Relaxed crystal structures

CaY2Ga6 (P6/mmm), relaxed in r2SCAN:
{"group": "P6/mmm", "cell": {"a": 7.262, "c": 4.217}, "sites": [["Ca", "1a", 0, 0, 0], ["Y", "2c", "1/3", "2/3", 0], ["Ga", "6k", 0.3348, 0, 0.5]]}

CaY5In3 (P63/mcm), relaxed in r2SCAN:
{"group": "P6_3/mcm", "cell": {"a": 9.345, "c": 6.812}, "sites": [["Ca", "2b", 0, 0, 0], ["Y", "4d", "1/3", "2/3", 0], ["Y", "6g", 0.3305, 0, 0.25], ["In", "6g", 0.6623, 0, 0.25]]}

CaYMg6 (Amm2), relaxed in r2SCAN:
{"group": "Amm2", "cell": {"a": 5.214, "b": 6.88, "c": 11.563}, "sites": [["Ca", "2a", 0, 0, 0], ["Y", "2b", 0.5, 0, 0.317], ["Mg", "2a", 0, 0, 0.493], ["Mg", "2b", 0.5, 0, 0.8178], ["Mg", "4d", 0, 0.2368, 0.7435], ["Mg", "4e", 0.5, 0.2302, 0.5748]]}

CaYMg6 (P4/mmm), relaxed in r2SCAN:
{"group": "P4/mmm", "cell": {"a": 5.201, "c": 7.414}, "sites": [["Ca", "1a", 0, 0, 0], ["Y", "1d", 0.5, 0.5, 0.5], ["Mg", "1c", 0.5, 0.5, 0], ["Mg", "1b", 0, 0, 0.5], ["Mg", "4i", 0, 0.5, 0.2512]]}

Ca3Ga3Si2 (Cmcm), relaxed in r2SCAN:
{"group": "Cmcm", "cell": {"a": 4.055, "b": 11.381, "c": 15.704}, "sites": [["Ca", "4c", 0, 0.0502, 0.25], ["Ca", "8f", 0, 0.3476, 0.093], ["Ga", "4c", 0, 0.7771, 0.25], ["Ga", "8f", 0, 0.0697, 0.0562], ["Si", "8f", 0, 0.3557, 0.6192]]}

Y2Cu3Ga5 (Ibam), relaxed in r2SCAN:
{"group": "Ibam", "cell": {"a": 10.187, "b": 11.59, "c": 5.793}, "sites": [["Y", "8j", 0.242, 0.3714, 0], ["Cu", "4a", 0, 0, 0.25], ["Cu", "8j", 0.1229, 0.6299, 0], ["Ga", "4b", 0.5, 0, 0.25], ["Ga", "8g", 0, 0.24, 0.25], ["Ga", "8j", 0.1479, 0.111, 0]]}

Ca3Ga11 (Immm), relaxed in r2SCAN:
{"group": "Immm", "cell": {"a": 4.319, "b": 9.914, "c": 12.84}, "sites": [["Ca", "2a", 0, 0, 0], ["Ca", "4i", 0, 0, 0.3161], ["Ga", "2d", 0.5, 0, 0.5], ["Ga", "4h", 0, 0.2076, 0.5], ["Ga", "8l", 0, 0.2735, 0.1493], ["Ga", "8l", 0, 0.3728, 0.34]]}

CaGa4 (I4/mmm), relaxed in r2SCAN:
{"group": "I4/mmm", "cell": {"a": 4.32, "c": 10.627}, "sites": [["Ca", "2a", 0, 0, 0], ["Ga", "4d", 0, 0.5, 0.25], ["Ga", "4e", 0, 0, 0.385]]}

Ca3Ga3Si2 (Cmcm), relaxed in r2SCAN:
{"group": "Cmcm", "cell": {"a": 4.12, "b": 11.277, "c": 14.994}, "sites": [["Ca", "4c", 0, 0.1542, 0.25], ["Ca", "8f", 0, 0.4451, 0.1086], ["Ga", "4c", 0, 0.8738, 0.25], ["Ga", "8f", 0, 0.1507, 0.0377], ["Si", "8f", 0, 0.2647, 0.6144]]}
